Relaxed structures: R-3m NaInS2(10-14) on Fm-3m BaTe(100)

4 cells of NaInS2(10-14) on 5 of BaTe(100), with [04-4-1] along [01-3]; the film is strained by +3.1% and −0.7% in the plane and −0.6% along its normal. The learned potential PET-MAD placed the film on the substrate, for up to three pairs of terminations. DFT then relaxed up to 6 Å on each side of the interface, with the rest of the substrate held and the rest of the film rigid, and the same atoms of each slab alone.

The interface (30 Ba, 28 In, 28 Na, 56 S and 30 Te atoms), relaxed in r2SCAN+rVV10:
172
Lattice="4.9642 9.9285 0 -9.9285 4.9642 0 0 0 50.4" pbc="T T F"
Te -9.924 4.969 6.537
Te -4.959 4.969 6.537
Te 0.005 4.969 6.537
Te -4.959 9.933 6.537
Te 0.005 9.933 6.537
Ba -2.476 2.485 6.617
Ba -7.44 7.449 6.617
Ba -2.476 7.449 6.617
Ba 2.488 7.449 6.617
Ba -2.476 12.414 6.617
Te -2.478 2.489 10.038
Ba -9.922 4.97 10.018
Ba -4.958 4.97 10.018
Ba 0.006 4.97 10.018
Te -7.443 7.453 10.038
Te -2.478 7.453 10.038
Te 2.486 7.453 10.038
Ba -4.958 9.934 10.018
Ba 0.007 9.934 10.018
Te -2.478 12.417 10.038
Te 0 0 13.54
Ba -2.482 2.482 13.54
Te -4.964 4.964 13.54
Te 0 4.964 13.54
Ba -7.446 7.446 13.54
Ba -2.482 7.446 13.54
Ba 2.482 7.446 13.54
Te -4.964 9.928 13.54
Te 0 9.928 13.54
Ba -2.482 12.411 13.54
Ba 0 0 17.05
Te -2.482 2.482 17.05
Ba -4.964 4.964 17.05
Ba 0 4.964 17.05
Te -7.446 7.446 17.05
Te -2.482 7.446 17.05
Te 2.482 7.446 17.05
Ba -4.964 9.928 17.05
Ba 0 9.928 17.05
Te -2.482 12.411 17.05
Te -0.021 0.011 20.539
Ba -2.48 7.441 20.513
Te 0.016 9.929 20.509
Ba -2.496 2.492 20.552
Te -4.971 4.963 20.572
Te 0 4.955 20.6
Ba 2.483 7.437 20.574
Ba -7.444 7.464 20.573
Te -4.963 9.943 20.592
Ba -2.485 12.413 20.558
Te -2.376 7.391 23.878
Ba -0.008 0.036 24.011
Te -7.483 7.502 24.029
Ba -0.034 9.886 23.97
Te -2.442 12.428 24.021
Te -2.612 2.417 24.073
Ba -4.987 4.983 24.077
Te 2.501 7.508 24.123
Ba -4.836 9.923 24.149
Ba -0.041 4.962 24.16
S -0.87 0.581 27.077
In -3.053 2.139 27.114
S -2.065 4.613 27.13
In 2.87 8.142 27.104
S -4.828 11.732 27.07
Na -0.939 7.218 27.231
S -3.613 8.31 27.19
S 0.587 9.647 27.199
Na -2.078 10.939 27.198
S -5.413 3.534 27.309
Na -8.144 4.388 27.321
Na 0.535 3.046 27.368
S 1.719 5.673 27.396
S -6.783 6.996 27.583
In -4.276 5.887 27.669
In -5.856 9.461 27.68
S -3.248 2.029 29.807
S 2.833 8.219 29.789
Na -0.667 0.764 29.946
In -5.548 3.323 30.018
Na -1.851 4.557 29.988
In 1.709 5.827 30.027
Na -3.176 8.385 30.04
In 0.591 9.569 29.961
Na -4.442 12.015 29.963
S -7.931 4.554 30.136
S -4.445 5.759 30.128
In -6.901 7.012 30.107
S -0.57 7.154 30.106
S -5.84 9.529 30.138
S -1.727 10.86 30.073
S 0.687 3.342 30.164
S -5.637 3.337 32.654
S 1.81 5.819 32.654
S -6.878 7.06 32.654
S 0.569 9.542 32.654
Na -3.007 2.126 32.759
In 0.717 3.366 32.758
In -7.971 4.607 32.758
Na -4.249 5.849 32.759
In -0.524 7.089 32.758
Na 3.198 8.332 32.759
Na -5.49 9.573 32.759
In -1.766 10.812 32.758
S -0.379 0.915 32.865
S -1.62 4.638 32.865
S -2.861 8.361 32.865
S -4.102 12.084 32.865
S 0.701 3.381 35.376
S -7.986 4.622 35.376
S -0.54 7.104 35.376
S -1.781 10.827 35.376
In -0.392 0.928 35.481
Na -5.357 3.412 35.482
In -1.633 4.651 35.481
Na 2.089 5.894 35.482
Na -6.598 7.135 35.482
In -2.874 8.374 35.481
Na 0.848 9.617 35.482
In -4.115 12.097 35.481
S -2.729 2.2 35.588
S -3.97 5.923 35.588
S 3.477 8.405 35.588
S -5.211 9.646 35.588
S -0.407 0.943 38.099
S -1.648 4.666 38.099
S -2.889 8.389 38.099
S -4.13 12.112 38.099
In -2.741 2.213 38.204
Na 0.981 3.456 38.205
Na -7.707 4.697 38.205
In -3.982 5.936 38.204
Na -0.26 7.179 38.205
In 3.464 8.418 38.204
In -5.223 9.659 38.204
Na -1.501 10.902 38.205
S -5.078 3.485 38.311
S 2.368 5.967 38.311
S -6.319 7.208 38.311
S 1.127 9.691 38.311
S -2.755 2.202 40.843
S -3.996 5.925 40.843
S 3.45 8.407 40.843
S -5.237 9.648 40.843
In -5.072 3.496 40.938
S 1.253 3.532 40.923
S -7.435 4.773 40.923
In 2.374 5.978 40.938
In -6.313 7.219 40.938
S 0.012 7.255 40.923
In 1.133 9.701 40.938
S -1.229 10.978 40.923
Na -0.14 1.001 40.979
Na -1.381 4.724 40.979
Na -2.623 8.447 40.979
Na -3.864 12.171 40.979
In 1.112 3.486 43.438
In -7.575 4.727 43.438
In -0.129 7.209 43.438
In -1.37 10.932 43.438
S -5.189 3.458 43.564
S 2.258 5.941 43.564
S -6.429 7.182 43.564
S 1.017 9.664 43.564
Na -2.488 2.283 43.715
Na -3.729 6.006 43.715
Na 3.718 8.488 43.715
Na -4.97 9.729 43.715
S 0.192 1.106 43.875
S -1.049 4.829 43.875
S -2.29 8.552 43.875
S -3.531 12.276 43.875

The strained slab of R-3m NaInS2(10-14) alone (28 In, 28 Na and 56 S atoms), relaxed in r2SCAN+rVV10:
112
Lattice="4.9642 9.9285 0 -9.9285 4.9642 0 0 0 30.24" pbc="T T F"
S -0.996 0.749 6.727
S -2.237 4.473 6.727
S -3.478 8.196 6.727
S -4.719 11.919 6.727
Na 0.445 3.292 6.888
Na -8.242 4.533 6.888
Na -0.796 7.015 6.888
Na -2.037 10.739 6.888
S -5.546 3.363 7.04
S 1.901 5.845 7.04
S -6.787 7.087 7.04
S 0.66 9.569 7.04
In -3.157 2.097 7.166
In -4.398 5.821 7.166
In 3.048 8.303 7.166
In -5.639 9.544 7.166
Na -0.665 0.853 9.624
Na -1.906 4.576 9.624
Na -3.147 8.299 9.624
Na -4.388 12.023 9.624
S -3.299 2.046 9.68
In -5.661 3.326 9.664
S -4.54 5.769 9.68
In 1.785 5.808 9.664
In -6.902 7.05 9.664
S 2.907 8.251 9.68
S -5.781 9.492 9.68
In 0.544 9.532 9.664
S 0.706 3.379 9.759
S -7.981 4.62 9.759
S -0.535 7.102 9.759
S -1.776 10.825 9.759
S -5.66 3.337 12.292
S 1.786 5.819 12.292
S -6.902 7.061 12.292
S 0.545 9.543 12.292
Na -3.031 2.127 12.397
In 0.693 3.367 12.396
In -7.995 4.608 12.396
Na -4.272 5.85 12.397
In -0.548 7.09 12.396
Na 3.174 8.332 12.397
Na -5.513 9.573 12.397
In -1.789 10.813 12.396
S -0.403 0.915 12.504
S -1.644 4.639 12.504
S -2.885 8.362 12.504
S -4.126 12.085 12.504
S 0.677 3.382 15.015
S -8.01 4.623 15.015
S -0.564 7.105 15.015
S -1.805 10.828 15.015
In -0.416 0.929 15.119
Na -5.381 3.412 15.12
In -1.657 4.652 15.119
Na 2.066 5.894 15.12
Na -6.622 7.136 15.12
In -2.898 8.375 15.119
Na 0.824 9.618 15.12
In -4.139 12.098 15.119
S -2.752 2.201 15.227
S -3.993 5.924 15.227
S 3.453 8.406 15.227
S -5.235 9.647 15.227
S -0.431 0.944 17.738
S -1.672 4.667 17.738
S -2.913 8.39 17.738
S -4.154 12.113 17.738
In -2.765 2.214 17.842
Na 0.957 3.457 17.843
Na -7.73 4.698 17.843
In -4.006 5.937 17.842
Na -0.284 7.18 17.843
In 3.44 8.419 17.842
In -5.247 9.66 17.842
Na -1.525 10.903 17.843
S -5.102 3.486 17.95
S 2.345 5.968 17.95
S -6.343 7.209 17.95
S 1.103 9.691 17.95
S -2.779 2.203 20.481
S -4.02 5.926 20.481
S 3.427 8.408 20.481
S -5.261 9.649 20.481
Na -0.164 1.002 20.617
In -5.096 3.497 20.576
S 1.229 3.533 20.561
Na -1.405 4.725 20.617
S -7.458 4.774 20.561
In 2.35 5.979 20.576
In -6.337 7.22 20.576
S -0.012 7.256 20.561
Na -2.646 8.448 20.617
In 1.109 9.702 20.576
S -1.253 10.979 20.561
Na -3.887 12.171 20.617
In 1.089 3.486 23.076
In -7.599 4.727 23.076
In -0.152 7.21 23.076
In -1.394 10.933 23.076
S -5.212 3.459 23.202
S 2.234 5.941 23.202
S -6.453 7.182 23.202
S 0.993 9.665 23.202
Na -2.511 2.283 23.353
Na -3.753 6.006 23.353
Na 3.694 8.489 23.353
Na -4.994 9.73 23.353
S 0.168 1.107 23.513
S -1.073 4.83 23.513
S -2.314 8.553 23.513
S -3.555 12.276 23.513
